Relaxed structures from a DFT study of a Si dangling bond (backed by two Ge and one Si) near the interface of HfO2/SiO2 on Si0.75Ge0.25(001) strained to Si

They can include metastable forms and reference structures, such as a clean host or a free molecule. Learned potentials proposed many of the starting structures, and made any amorphous part.

A reaction's end (FGe22H4Hf33O130Si100, net moment 1 μB), relaxed in r2SCAN:
290
Lattice="10.8885 0 0 0 10.8885 0 1.0626 -0.3853 38.1647" pbc="T T T"
O 2.835 2.768 0.068
O 8.301 8.142 0.115
Si 4.036 3.866 0.214
Si 9.484 9.255 0.195
Si 1.6 1.743 0.337
Si 2.03 7.079 0.282
Si 4.089 9.438 0.32
Si 9.623 4.073 0.401
Si 7.182 7.006 0.407
Si 7.295 1.582 0.534
Si 0.249 8.127 1.49
Si 8.51 0 1.649
Ge 2.823 0.076 1.575
Si 5.626 2.759 1.615
Si 3.07 5.51 1.637
Ge 8.285 5.432 1.747
Ge 5.585 8.196 1.653
Ge 0.089 2.754 1.779
Si 4.264 1.389 2.982
Ge 1.577 4.207 3.017
Si 9.799 6.815 2.982
Si 1.509 9.52 2.97
Ge 7.024 9.59 3.012
Si 9.736 1.311 3.15
Si 6.929 4.062 3.099
Si 4.333 6.804 3.114
Si 5.61 0.045 4.384
Ge 2.926 2.748 4.405
Si 8.339 2.715 4.429
Si 0.199 5.509 4.432
Si 2.905 8.2 4.372
Ge 8.409 8.159 4.396
Si 0.242 -0.029 4.452
Si 5.665 5.46 4.492
Si 1.568 1.367 5.814
Si 6.971 1.372 5.763
Si 4.272 4.118 5.798
Si 9.731 4.098 5.78
Si 7.036 6.814 5.834
Si 1.56 6.856 5.759
Si 4.279 9.548 5.773
Si 9.744 9.542 5.789
Ge 8.352 0.013 7.15
Si 2.956 0.042 7.169
Ge 5.613 2.723 7.157
Si 11.085 2.734 7.169
Ge 2.907 5.49 7.166
Si 8.406 5.466 7.182
Si 5.651 8.19 7.167
Ge 11.069 8.157 7.175
Si 9.728 1.377 8.542
Si 1.541 4.108 8.548
Si 4.286 1.372 8.588
Ge 6.999 4.118 8.556
Si 4.311 6.824 8.556
Si 9.721 6.804 8.6
Si 7.003 9.535 8.563
Ge 1.568 9.568 8.554
Si 5.683 0.028 9.935
Si 11.032 0.004 9.919
Si 2.942 2.795 9.905
Si 8.356 8.185 9.947
Ge 8.352 2.701 9.968
Si 5.628 5.47 9.953
Si 11.092 5.45 9.951
Ge 2.958 8.177 9.968
Si 1.548 1.398 11.14
Si 9.7 4.117 11.293
Si 1.556 6.805 11.334
Si 6.981 6.831 11.296
Si 4.369 9.564 11.297
Si 6.992 1.34 11.406
Si 4.303 4.113 11.363
Si 9.689 9.544 11.359
Ge 2.953 0.108 12.517
Ge 11.052 2.661 12.555
Si 2.97 5.532 12.711
Ge 8.329 5.476 12.702
Si 11.089 8.179 12.688
Si 8.329 -0.026 12.807
Si 5.653 2.729 12.77
Ge 5.677 8.191 12.758
Ge 1.558 4.071 13.897
Si 1.639 9.595 13.882
Si 4.281 1.329 14.088
Si 9.762 1.318 14.073
Si 9.738 6.848 14.088
Si 6.978 4.1 14.167
Si 4.231 6.908 14.193
Ge 7.028 9.522 14.361
Si 2.634 2.499 15.242
Si 10.913 5.21 15.243
Si 0.538 0.173 15.308
Si 8.704 2.966 15.329
Si 3.25 8.765 15.361
Si 5.046 10.414 15.412
Si 5.832 5.754 15.456
Si 8.245 7.83 15.636
O 1.561 1.372 15.754
O 9.81 4.099 15.809
O 7.056 6.745 15.896
H 0.793 5.819 16.349
O 3.063 3.299 16.588
O 8.166 2.19 16.665
O 11.177 10.238 16.712
H 5.283 -0.043 16.82
O 2.462 8.639 16.83
O 5.108 5.402 16.875
O 8.891 8.07 17.132
Si 1.264 9.355 17.686
Si 2.588 3.373 18.132
O 6.466 3.542 18.056
Si 7.851 2.709 18.165
O 1.062 3.966 18.238
O 10.025 5.9 18.166
Si 5.307 4.647 18.282
Si 9.779 7.489 18.369
O 11.21 8.242 18.389
O 9.22 3.458 18.659
O 2.68 1.895 18.753
O 3.82 4.216 18.802
Si 10.496 4.479 18.813
O 1.954 10.258 18.839
O 7.445 1.488 19.12
O 5.944 5.573 19.45
Si 2.059 0.748 19.688
O 8.994 7.728 19.798
O 11.445 1.268 20.049
O 6.66 10.061 20.14
Si 7.524 0.537 20.41
O 10.723 4.725 20.384
O 9.119 0.247 20.602
O 2.919 0.557 21.037
Si 6.383 5.18 20.963
Si 10.382 1.023 21.216
O 7.826 4.521 21.234
Si 9.19 7.982 21.391
Hf 5.993 8.79 21.471
O 5.279 4.147 21.591
O 6.38 6.651 21.67
O 10.361 8.944 21.747
O 7.064 1.206 21.8
O 3.245 5.745 21.82
Hf 9.71 4.453 21.99
O 4.142 8.218 22.04
O 10.023 2.407 22.06
O 9.316 6.57 22.243
O 7.85 8.563 22.218
O 2.846 3.128 22.322
Si 3.883 4.352 22.347
O 1.543 7.684 22.308
O 11.037 0.27 22.496
Si 3.007 7.172 22.527
O 5.384 10.267 22.732
Hf 3.141 1.021 22.947
O 11.286 4.803 23.304
Hf 0.687 9.221 23.284
O 2.578 9.941 23.448
Hf 7.575 6.626 23.494
Hf 6.571 0.839 23.689
O 4.896 1.947 23.739
O 1.584 1.801 23.892
O 3.834 4.587 24.005
O 6.464 4.996 23.975
Hf 10.428 1.527 24.117
O 8.854 4.852 24.109
O 8.402 1.968 24.161
O 3.34 7.194 24.202
O 5.873 7.604 24.199
Hf 1.84 3.816 24.33
Hf 4.432 9.181 24.282
O 11.456 7.814 24.817
Hf 10.424 6.019 24.892
O 8.726 7.44 24.947
O 10.629 10.588 24.891
O 6.215 10.136 25.044
Hf 5.032 5.91 25.14
O 3.71 0.325 25.21
Hf 7.496 3.593 25.168
O 10.992 3.062 25.415
O 1.374 5.466 25.624
O 6.574 1.658 25.7
Hf 4.535 2.187 25.876
O 2.71 2.998 26.055
O 5.581 3.998 26.085
Hf 2.15 7.303 26.167
O 3.709 8.759 26.185
O 6.695 6.257 26.478
O 3.753 6.009 26.663
O 8.597 9.754 26.68
O 9.786 5.98 26.768
Hf 6.814 -0.257 26.908
Hf 8.293 7.57 26.941
Hf 10.515 10.406 26.946
O 1.447 0.762 27.003
O 1.272 9.105 27.023
O 7.989 3.741 27.06
Hf 3.012 10.461 27.057
O 9.916 1.439 27.185
Hf 0.93 2.701 27.313
O 4.682 0.877 27.505
O 6.484 8.802 27.702
Hf 6.503 4.899 28.045
O 1.938 6.888 28.226
O 9.965 7.927 28.181
O 7.257 1.119 28.343
O 10.38 3.898 28.363
Hf 8.868 2.477 28.532
O 2.232 3.772 28.475
O 4.898 3.654 28.605
Hf 3.371 5.452 28.647
O 8.018 6.151 28.704
Hf 9.949 5.838 28.91
O 5.216 6.373 28.999
O 2.76 9.71 29.017
O 10.611 10.318 29.028
Hf 0.826 8.495 29.134
Hf 5.589 1.864 29.358
O 0.909 1.853 29.503
Hf 5.754 8.313 29.53
O 7.292 3.454 29.557
O 5.402 10.478 29.809
O 3.716 1.499 30.047
O 11.063 6.919 30.272
O 9.265 1.86 30.427
Hf 2.339 2.955 30.361
O 2.889 5.095 30.532
O 7.371 8.17 30.505
Hf 10.888 0.473 30.739
Hf 3.597 10.356 30.667
O 9.531 4.641 30.916
O 4.392 8.46 31.023
O 0.911 9.348 31.04
O 5.841 2.49 31.392
Hf 7.918 3.23 31.546
O 1.934 0.851 31.754
O 1.044 3.671 31.826
Si 10.565 4.483 32.141
Si 7.704 8.39 32.07
O 3.494 3.371 32.221
O 7.066 4.914 32.224
O 9.166 7.84 32.348
Hf 11.159 7.852 32.296
O 9.871 0.076 32.433
O 2.388 7.198 32.399
O 7.448 9.944 32.411
Hf 2.504 5.173 32.613
Si 4.821 2.59 32.666
O 7.798 1.692 32.781
O 11.224 5.8 32.793
O 3.203 9.83 32.836
O 6.498 7.581 32.9
O 4.248 1.109 33.041
Si 8.388 0.224 33.055
Si 2.736 0.465 33.141
O 4.723 5.934 33.082
Hf 4.057 7.943 33.085
O 9.748 3.574 33.25
Si 6.371 5.927 33.238
O 5.425 3.309 34.001
O 11.199 8.693 34.09
O 1.909 0.77 34.459
O 2.457 5.195 34.572
O 7.188 5.824 34.649
O 8.209 0.008 34.672
Si 9.949 3.386 34.91
O 3.431 7.629 34.94
O 11.476 2.853 35.264
O 8.761 2.426 35.413
O 9.288 7.412 35.398
O 3.463 2.533 35.482
Si 5.09 2.78 35.524
O 9.595 4.846 35.496
Si 10.777 8.103 35.524
O 6.152 1.531 35.648
Si 1.938 1.937 35.597
Si 8.475 6.03 35.631
Si 2.484 6.453 35.585
Si 7.756 1.174 35.692
O 11.867 6.971 35.899
O 5.446 3.768 36.775
O 10.815 9.191 36.765
O 3.002 5.916 37.022
O 1.858 1.234 37.056
O 7.829 5.997 37.122
O 8.039 0.652 37.19
H 5.805 9.622 37.278
H 9.982 2.92 37.515
F 11.714 4.656 37.781
O 4.021 7.971 38.023

A reaction's end (FGe22H4Hf33O130Si100, net moment 1 μB), relaxed in r2SCAN:
290
Lattice="10.8885 0 0 0 10.8885 0 1.0626 -0.3853 38.1647" pbc="T T T"
O 2.813 2.791 0.08
O 8.203 8.253 0.092
Si 4.026 3.879 0.213
Si 9.453 9.288 0.193
Si 1.572 1.763 0.306
Si 1.969 7.07 0.301
Si 4.054 9.396 0.293
Si 7.185 7.022 0.366
Si 7.42 1.725 0.512
H 9.687 5.832 0.501
Si 9.087 3.426 0.59
Ge 2.817 0.081 1.538
Si 0.211 8.147 1.511
Si 5.65 2.79 1.608
Si 3.049 5.515 1.64
Ge 8.477 5.509 1.6
Ge 5.561 8.165 1.638
Si 8.495 0.031 1.669
Ge 0.071 2.721 1.814
Si 4.273 1.399 2.949
Ge 1.543 4.224 3.009
Si 1.509 9.537 2.964
Ge 6.996 9.593 2.988
Si 6.952 4.101 3.099
Si 4.317 6.799 3.12
Si 9.809 6.86 3.051
Si 9.75 1.273 3.207
Si 5.599 0.052 4.372
Si 8.347 2.727 4.43
Ge 2.918 2.753 4.375
Si 2.9 8.21 4.37
Ge 8.375 8.184 4.413
Si 0.199 5.519 4.462
Si 5.67 5.473 4.495
Si 0.255 10.836 4.491
Si 1.576 1.377 5.817
Si 6.966 1.38 5.752
Si 4.268 4.116 5.782
Si 9.726 4.106 5.795
Si 7.023 6.828 5.849
Si 1.567 6.866 5.773
Si 9.736 9.536 5.812
Si 4.273 9.559 5.772
Si 2.956 0.05 7.175
Ge 8.348 0.027 7.153
Si 0.2 2.741 7.174
Ge 5.606 2.724 7.151
Ge 2.914 5.491 7.167
Si 8.4 5.476 7.189
Si 5.639 8.203 7.177
Ge 11.063 8.15 7.191
Si 9.728 1.385 8.546
Si 4.286 1.377 8.594
Si 1.543 4.114 8.553
Ge 6.99 4.122 8.555
Si 4.308 6.83 8.563
Si 9.716 6.802 8.616
Si 7.001 9.544 8.568
Ge 1.563 9.575 8.557
Si 5.683 0.034 9.942
Si 11.028 0.009 9.924
Si 2.942 2.8 9.909
Ge 8.349 2.709 9.968
Si 5.625 5.475 9.957
Si 11.092 5.451 9.96
Ge 2.952 8.182 9.972
Si 8.352 8.191 9.953
Si 1.546 1.403 11.143
Si 9.697 4.12 11.299
Si 1.552 6.811 11.34
Si 6.979 6.835 11.301
Si 4.366 9.568 11.3
Si 6.992 1.346 11.409
Si 4.301 4.119 11.368
Si 9.687 9.549 11.364
Ge 2.951 0.112 12.52
Ge 11.049 2.662 12.559
Si 2.968 5.536 12.716
Ge 8.328 5.481 12.707
Si 11.086 8.184 12.694
Si 8.327 -0.021 12.811
Si 5.652 2.734 12.774
Ge 5.674 8.195 12.761
Ge 1.555 4.074 13.9
Si 1.638 9.598 13.886
Si 4.279 1.333 14.09
Si 9.761 1.32 14.078
Si 9.736 6.852 14.093
Si 6.977 4.104 14.173
Si 4.229 6.912 14.197
Ge 7.026 9.526 14.365
Si 2.632 2.502 15.245
Si 10.911 5.213 15.248
Si 0.537 0.175 15.313
Si 8.703 2.968 15.334
Si 3.248 8.768 15.365
Si 5.044 10.418 15.416
Si 5.83 5.757 15.461
Si 8.244 7.833 15.64
O 1.56 1.375 15.756
O 9.808 4.102 15.812
O 7.053 6.751 15.899
H 0.792 5.822 16.352
O 3.063 3.302 16.59
O 8.166 2.19 16.668
O 11.177 10.241 16.716
H 5.281 -0.038 16.823
O 2.46 8.642 16.832
O 5.105 5.406 16.879
O 8.891 8.072 17.135
Si 1.264 9.357 17.69
Si 2.588 3.375 18.134
O 6.465 3.545 18.053
Si 7.85 2.711 18.169
O 1.061 3.967 18.239
O 10.025 5.902 18.167
Si 5.306 4.649 18.285
Si 9.778 7.491 18.372
O 11.21 8.244 18.391
O 9.219 3.46 18.66
O 2.681 1.896 18.754
O 3.82 4.217 18.805
Si 10.496 4.481 18.816
O 1.955 10.26 18.841
O 7.441 1.493 19.125
O 5.946 5.575 19.451
Si 2.061 0.75 19.691
O 8.994 7.729 19.8
O 0.559 1.27 20.052
O 6.661 10.062 20.142
Si 7.525 0.538 20.413
O 10.725 4.727 20.386
O 9.122 0.249 20.598
O 2.923 0.558 21.039
Si 6.386 5.182 20.965
Si 10.383 1.024 21.218
O 7.829 4.522 21.232
Si 9.192 7.983 21.393
Hf 5.996 8.791 21.474
O 5.282 4.148 21.59
O 6.385 6.653 21.67
O 10.365 8.944 21.746
O 7.069 1.204 21.805
O 3.248 5.745 21.82
Hf 9.712 4.453 21.993
O 4.145 8.218 22.038
O 10.025 2.408 22.061
O 9.318 6.571 22.243
O 7.853 8.566 22.221
O 2.852 3.127 22.323
Si 3.886 4.353 22.348
O 1.546 7.685 22.308
O 11.036 0.269 22.497
Si 3.01 7.173 22.527
O 5.385 10.269 22.735
Hf 3.148 1.02 22.949
O 11.29 4.803 23.303
Hf 0.69 9.222 23.285
O 2.581 9.942 23.449
Hf 7.578 6.627 23.496
Hf 6.576 0.838 23.695
O 4.902 1.948 23.743
O 1.588 1.8 23.89
O 3.837 4.588 24.005
O 6.467 4.996 23.972
Hf 10.432 1.525 24.12
O 8.857 4.852 24.108
O 8.406 1.968 24.163
O 3.344 7.195 24.202
O 5.876 7.605 24.198
Hf 1.844 3.815 24.329
Hf 4.435 9.181 24.285
O 11.461 7.815 24.818
Hf 10.429 6.02 24.891
O 8.731 7.442 24.945
O 10.633 10.586 24.892
O 6.219 10.134 25.048
Hf 5.036 5.909 25.139
O 3.714 0.323 25.213
Hf 7.5 3.594 25.167
O 10.998 3.061 25.414
O 1.379 5.466 25.623
O 6.579 1.657 25.704
Hf 4.54 2.185 25.88
O 2.715 2.997 26.054
O 5.586 3.998 26.083
Hf 2.154 7.302 26.168
O 3.713 8.758 26.187
O 6.702 6.254 26.472
O 3.758 6.009 26.664
O 8.6 9.756 26.68
O 9.789 5.98 26.764
Hf 6.814 -0.261 26.915
Hf 8.297 7.572 26.939
Hf 10.518 10.404 26.948
O 1.453 0.76 27.001
O 1.278 9.104 27.024
O 7.997 3.741 27.057
Hf 3.016 10.459 27.06
O 9.923 1.438 27.185
Hf 0.938 2.7 27.312
O 4.69 0.871 27.507
O 6.492 8.794 27.704
Hf 6.51 4.898 28.043
O 1.944 6.888 28.228
O 9.971 7.931 28.175
O 7.267 1.117 28.345
O 10.391 3.897 28.352
Hf 8.877 2.48 28.532
O 2.241 3.774 28.475
O 4.904 3.647 28.6
Hf 3.377 5.455 28.65
O 8.02 6.158 28.698
Hf 9.953 5.838 28.906
O 5.226 6.365 28.998
O 2.763 9.707 29.021
O 10.618 10.32 29.03
Hf 0.83 8.496 29.134
Hf 5.599 1.867 29.355
O 0.926 1.848 29.5
Hf 5.77 8.303 29.537
O 7.298 3.454 29.553
O 5.415 10.459 29.806
O 3.732 1.487 30.05
O 11.067 6.92 30.268
O 9.278 1.867 30.427
Hf 2.357 2.949 30.354
O 2.912 5.092 30.538
O 7.39 8.186 30.511
Hf 10.9 0.473 30.742
Hf 3.615 10.341 30.666
O 9.533 4.66 30.868
O 4.397 8.438 31.024
O 0.91 9.344 31.043
O 5.845 2.499 31.385
Hf 7.929 3.226 31.549
O 1.947 0.838 31.761
O 1.044 3.673 31.79
Si 10.564 4.486 32.091
Si 7.708 8.385 32.082
O 3.488 3.355 32.231
O 7.073 4.916 32.212
Hf 11.158 7.849 32.295
O 9.873 0.079 32.428
O 2.383 7.19 32.413
O 9.165 7.822 32.36
O 7.455 9.932 32.453
Hf 2.498 5.16 32.613
Si 4.829 2.585 32.662
O 7.787 1.683 32.776
O 11.224 5.789 32.773
O 3.228 9.813 32.831
O 6.487 7.575 32.888
O 4.272 1.096 33.03
Si 8.397 0.226 33.066
Si 2.761 0.447 33.138
O 4.718 5.919 33.08
Hf 4.054 7.924 33.1
O 9.723 3.563 33.171
Si 6.367 5.921 33.225
O 5.441 3.31 33.991
O 11.196 8.718 34.079
O 1.962 0.712 34.479
O 2.445 5.18 34.576
O 7.174 5.838 34.64
O 8.248 0.039 34.69
Si 9.983 3.411 34.841
O 11.531 2.847 35.044
O 3.425 7.591 34.965
O 9.627 4.903 35.342
O 8.8 2.475 35.397
O 9.264 7.461 35.387
Si 1.949 1.948 35.541
O 3.486 2.525 35.462
Si 5.109 2.789 35.516
Si 10.761 8.132 35.51
Si 8.492 6.048 35.58
Si 2.443 6.434 35.592
Si 7.803 1.221 35.696
O 6.194 1.564 35.661
O 11.825 6.969 35.866
O 5.428 3.785 36.774
O 10.828 9.204 36.766
O 1.823 1.304 37.028
O 2.843 5.867 37.069
O 7.881 5.969 37.088
O 8.11 0.733 37.201
H 5.779 9.566 37.248
F 10.659 3.431 37.276
O 3.983 7.929 37.992

A reaction's end (FGe22H4Hf33O130Si100, net moment 1 μB), relaxed in r2SCAN:
290
Lattice="10.8885 0 0 0 10.8885 0 1.0626 -0.3853 38.1647" pbc="T T T"
O 2.83 2.755 0.076
O 8.258 8.17 0.131
Si 4.039 3.846 0.235
Si 9.468 9.252 0.224
Si 1.593 1.727 0.337
Si 2.019 7.075 0.3
Si 4.078 9.413 0.317
Si 7.186 6.984 0.416
Si 7.452 1.747 0.513
Si 9.047 3.512 0.48
Si 0.238 8.114 1.508
Ge 2.809 0.053 1.577
Si 5.644 2.748 1.627
Si 3.06 5.499 1.64
Si 8.501 0.025 1.653
Ge 10.921 2.765 1.716
Ge 8.267 5.359 1.729
Ge 5.574 8.174 1.656
Si 4.266 1.369 2.967
Ge 1.526 4.205 2.98
Si 9.784 6.763 2.956
Si 1.491 9.512 2.984
Ge 7.009 9.597 2.992
Si 6.882 4.077 3.142
Si 4.311 6.8 3.123
Si 9.749 1.304 3.16
Si 5.598 0.033 4.387
Ge 2.896 2.735 4.363
Si 8.325 2.709 4.425
Si 0.18 5.495 4.435
Ge 8.389 8.137 4.356
Si 2.887 8.193 4.379
Si 0.231 -0.043 4.47
Si 5.621 5.463 4.525
Si 1.562 1.361 5.81
Si 6.961 1.363 5.759
Si 4.227 4.1 5.793
Si 9.713 4.086 5.783
Si 1.543 6.843 5.76
Si 7.021 6.817 5.831
Si 4.266 9.539 5.776
Si 9.72 9.513 5.776
Ge 8.336 -0.006 7.142
Ge 5.59 2.711 7.146
Si 2.945 0.037 7.169
Si 11.074 2.725 7.166
Ge 2.881 5.476 7.172
Si 8.39 5.463 7.177
Ge 11.049 8.143 7.173
Si 5.638 8.185 7.171
Si 9.715 1.362 8.532
Ge 6.978 4.112 8.544
Ge 1.55 9.56 8.546
Si 4.274 1.365 8.59
Si 1.52 4.098 8.556
Si 4.296 6.813 8.551
Si 9.704 6.793 8.603
Si 6.988 9.528 8.567
Si 5.671 0.022 9.938
Si 11.018 -0.005 9.915
Si 2.929 2.787 9.905
Si 5.613 5.462 9.949
Si 8.341 8.177 9.948
Ge 8.337 2.692 9.954
Si 11.074 5.442 9.956
Ge 2.943 8.17 9.961
Si 1.534 1.389 11.138
Si 9.681 4.106 11.29
Si 1.543 6.8 11.333
Si 6.966 6.823 11.294
Si 4.353 9.556 11.294
Si 6.982 1.336 11.402
Si 4.29 4.107 11.362
Si 9.677 9.537 11.358
Ge 2.939 0.1 12.515
Ge 11.038 2.653 12.551
Si 2.958 5.527 12.709
Ge 8.315 5.468 12.7
Si 11.078 8.175 12.688
Si 8.319 -0.03 12.805
Si 5.642 2.724 12.768
Ge 5.663 8.184 12.755
Ge 1.546 4.064 13.892
Si 1.627 9.589 13.885
Si 4.27 1.323 14.083
Si 9.752 1.312 14.073
Si 9.726 6.841 14.084
Si 6.966 4.094 14.168
Si 4.219 6.902 14.193
Ge 7.017 9.516 14.357
Si 2.625 2.495 15.238
Si 10.902 5.205 15.239
Si 0.53 0.171 15.31
Si 8.696 2.962 15.326
Si 3.241 8.76 15.361
Si 5.036 10.409 15.409
Si 5.824 5.75 15.455
Si 8.237 7.825 15.633
O 1.553 1.371 15.756
O 9.8 4.095 15.81
O 7.047 6.742 15.898
H 0.783 5.815 16.344
O 3.061 3.298 16.582
O 8.162 2.188 16.666
O 11.172 10.24 16.718
H 5.272 -0.047 16.817
O 2.457 8.639 16.833
O 5.102 5.401 16.878
O 8.885 8.065 17.13
Si 1.26 9.354 17.687
Si 2.589 3.371 18.125
O 6.469 3.547 18.063
Si 7.852 2.71 18.165
O 1.063 3.963 18.237
O 10.023 5.898 18.168
Si 5.306 4.648 18.282
Si 9.775 7.488 18.366
O 11.206 8.242 18.39
O 2.682 1.891 18.746
O 9.222 3.455 18.662
O 3.82 4.21 18.803
Si 10.498 4.478 18.81
O 1.949 10.254 18.845
O 7.446 1.491 19.122
O 5.939 5.577 19.453
Si 2.06 0.748 19.684
O 8.994 7.728 19.799
O 0.561 1.275 20.05
O 6.666 10.064 20.142
Si 7.529 0.541 20.411
O 10.728 4.725 20.383
O 9.124 0.25 20.603
O 2.922 0.562 21.035
Si 6.386 5.184 20.962
Si 10.387 1.027 21.215
O 7.831 4.528 21.235
Si 9.195 7.984 21.39
Hf 6 8.792 21.47
O 5.286 4.149 21.595
O 6.384 6.654 21.672
O 10.366 8.947 21.747
O 7.071 1.21 21.801
O 3.253 5.75 21.823
Hf 9.716 4.457 21.987
O 4.149 8.223 22.047
O 10.028 2.41 22.062
O 9.323 6.574 22.245
O 7.855 8.565 22.22
O 2.852 3.134 22.325
Si 3.89 4.357 22.349
O 1.549 7.688 22.31
O 11.043 0.274 22.496
Si 3.013 7.176 22.53
O 5.392 10.27 22.733
Hf 3.146 1.025 22.943
O 11.292 4.808 23.304
Hf 0.693 9.227 23.283
O 2.584 9.947 23.449
Hf 7.582 6.629 23.494
Hf 6.578 0.844 23.688
O 4.902 1.951 23.738
O 1.591 1.806 23.892
O 3.842 4.591 24.008
O 6.471 4.999 23.979
Hf 10.435 1.533 24.115
O 8.86 4.856 24.113
O 8.409 1.974 24.164
O 3.346 7.198 24.206
O 5.88 7.606 24.203
Hf 1.846 3.82 24.329
Hf 4.439 9.185 24.282
O 11.462 7.82 24.819
Hf 10.431 6.024 24.891
O 8.732 7.444 24.948
O 10.636 10.594 24.891
O 6.223 10.14 25.046
Hf 5.04 5.914 25.142
O 3.718 0.329 25.213
Hf 7.505 3.598 25.171
O 11 3.067 25.415
O 1.381 5.472 25.625
O 6.581 1.664 25.701
Hf 4.542 2.192 25.873
O 2.717 3.003 26.055
O 5.589 4.003 26.091
Hf 2.156 7.31 26.166
O 3.716 8.765 26.186
O 6.704 6.263 26.483
O 3.76 6.016 26.664
O 8.607 9.76 26.681
O 9.793 5.987 26.769
Hf 6.823 -0.249 26.907
Hf 8.303 7.577 26.94
Hf 10.525 10.415 26.944
O 1.457 0.769 27.005
O 1.281 9.112 27.025
O 7.998 3.747 27.064
Hf 3.023 10.468 27.057
O 9.926 1.446 27.187
Hf 0.94 2.708 27.312
O 4.693 0.884 27.506
O 6.495 8.811 27.706
Hf 6.514 4.907 28.05
O 1.945 6.895 28.227
O 9.976 7.932 28.183
O 7.268 1.127 28.343
O 10.39 3.906 28.364
Hf 8.879 2.485 28.534
O 2.242 3.783 28.473
O 4.908 3.667 28.617
Hf 3.384 5.463 28.644
O 8.028 6.159 28.711
Hf 9.959 5.846 28.91
O 5.227 6.386 29.003
O 2.771 9.716 29.02
O 10.621 10.325 29.029
Hf 0.836 8.504 29.132
Hf 5.603 1.873 29.36
O 0.92 1.861 29.501
Hf 5.774 8.325 29.535
O 7.304 3.46 29.561
O 5.414 10.484 29.812
O 3.729 1.504 30.043
O 11.072 6.927 30.276
O 9.276 1.865 30.429
Hf 2.355 2.961 30.354
O 2.9 5.109 30.53
O 7.393 8.202 30.512
Hf 10.898 0.481 30.739
Hf 3.606 10.367 30.667
O 9.547 4.644 30.923
O 4.407 8.47 31.03
O 0.921 9.352 31.041
O 5.858 2.487 31.397
Hf 7.934 3.232 31.551
O 1.948 0.854 31.743
O 1.065 3.676 31.822
Si 10.585 4.483 32.144
Si 7.719 8.404 32.081
O 3.515 3.379 32.211
O 7.076 4.918 32.223
Hf 11.172 7.854 32.289
O 9.887 0.083 32.438
O 2.402 7.208 32.402
O 9.18 7.846 32.359
O 7.466 9.952 32.45
Hf 2.525 5.179 32.6
Si 4.836 2.594 32.671
O 7.817 1.701 32.791
O 11.246 5.803 32.792
O 3.207 9.837 32.841
O 6.507 7.587 32.894
O 4.255 1.113 33.038
Si 8.412 0.238 33.079
Si 2.741 0.475 33.138
O 4.732 5.946 33.077
Hf 4.072 7.956 33.075
Si 6.381 5.934 33.233
O 9.78 3.568 33.254
O 5.433 3.311 34.009
O 11.224 8.699 34.093
O 1.897 0.794 34.44
O 2.494 5.192 34.565
O 7.189 5.836 34.646
O 8.253 0.037 34.699
Si 9.97 3.405 34.921
O 3.441 7.644 34.949
O 11.495 2.877 35.301
O 8.772 2.468 35.425
O 9.286 7.429 35.399
O 3.475 2.526 35.483
Si 5.104 2.776 35.535
O 9.616 4.881 35.46
Si 10.766 8.124 35.514
Si 1.949 1.935 35.606
Si 8.475 6.04 35.63
Si 2.524 6.452 35.567
Si 7.785 1.202 35.72
O 6.175 1.536 35.651
O 11.85 6.928 35.849
O 5.443 3.762 36.79
O 10.843 9.157 36.784
O 1.885 1.189 37.039
O 2.918 5.903 37.037
H 11.408 6.023 36.968
O 7.835 5.998 37.116
O 8.082 0.722 37.222
H 5.801 9.614 37.285
F 11.161 5.549 37.777
O 4.027 7.937 37.988
